Relaxed surfaces of Ca3NBr3 (P21/m)

Miller indices refer to the conventional cell with roughly a = 8.2 Å, b = 3.9 Å, c = 11.3 Å, beta = 92.6°. A slab's termination, or an adsorbate's site, needn't be the most stable one. Unless it was free, the lattice is the bulk crystal's, which may come from another functional.

A (001) slab (6 Br, 6 Ca and 2 N atoms), relaxed in r2SCAN+rVV10:
14
Lattice="3.8379 0 0 0 8.0343 0 0 0 23.3845" pbc="T T F"
Br 0.959 5.487 7.429
Br 0.959 1.486 7.593
Ca 2.878 7.511 7.982
Br 2.878 3.375 10.26
Ca 0.959 5.767 10.297
N 2.878 7.365 10.36
Ca 0.959 1.001 10.559
Ca 2.878 7.546 12.825
N 0.959 1.182 13.025
Ca 2.878 2.78 13.088
Br 0.959 5.172 13.125
Ca 0.959 1.036 15.403
Br 2.878 7.061 15.792
Br 2.878 3.06 15.955

A (10-2) slab (18 Br, 18 Ca and 6 N atoms), relaxed in r2SCAN+rVV10:
42
Lattice="3.8379 0 0 0 19.0648 0 0 0 32.4869" pbc="T T F"
Br 2.878 1.564 7.545
Br 0.959 4.704 8.78
Ca 0.959 0.168 9.03
Br 2.878 17.259 9.754
Ca 2.878 2.929 10.192
N 0.959 1.413 11.075
Ca 0.959 5.642 11.349
Ca 2.878 0.096 11.913
N 2.878 4.463 12.25
Br 2.878 14.125 12.175
Ca 0.959 2.941 12.979
Br 0.959 7.726 13.225
Br 0.959 17.194 13.283
Ca 0.959 12.726 13.66
Ca 2.878 5.825 14.22
Br 2.878 10.765 14.388
Br 2.878 1.243 14.601
Ca 2.878 15.446 14.885
Br 0.959 4.327 15.721
N 0.959 13.972 15.685
Ca 0.959 18.331 15.931
Ca 2.878 12.642 16.556
Br 2.878 7.58 16.766
N 2.878 17.001 16.802
Ca 0.959 15.527 17.602
Br 0.959 10.665 17.886
Br 0.959 1.143 18.099
Ca 0.959 6.082 18.267
Ca 2.878 18.246 18.827
Br 2.878 13.779 19.203
Br 2.878 4.182 19.262
Ca 2.878 8.967 19.508
N 0.959 7.444 20.237
Br 0.959 16.848 20.312
Ca 0.959 11.812 20.574
Ca 2.878 6.266 21.138
N 2.878 10.495 21.411
Ca 0.959 8.979 22.295
Br 0.959 13.713 22.733
Ca 2.878 11.74 23.457
Br 2.878 7.204 23.707
Br 0.959 10.344 24.942

A (100) slab (12 Br, 12 Ca and 4 N atoms), relaxed in r2SCAN+rVV10:
28
Lattice="3.8379 0 0 0 11.0341 0 0 0 29.1495" pbc="T T F"
Br 0.959 9.487 7.38
Br 0.959 4.091 7.549
Ca 0.959 6.776 8.135
Br 2.878 1.339 9.449
Ca 2.878 9.299 9.528
N 2.878 6.884 9.611
Ca 2.878 4.35 9.811
Ca 0.959 6.694 11.298
Ca 0.959 1.805 11.529
N 0.959 4.232 11.534
Br 0.959 9.707 11.594
Ca 2.878 4.255 13.104
Br 2.878 1.468 13.579
Br 2.878 7.105 13.615
Br 0.959 4.302 15.534
Br 0.959 9.94 15.571
Ca 0.959 7.152 16.045
Br 2.878 1.7 17.555
N 2.878 7.175 17.615
Ca 2.878 9.603 17.621
Ca 2.878 4.713 17.851
Ca 0.959 7.057 19.339
N 0.959 4.524 19.538
Ca 0.959 2.108 19.622
Br 0.959 10.069 19.701
Ca 2.878 4.632 21.015
Br 2.878 7.316 21.601
Br 2.878 1.921 21.77
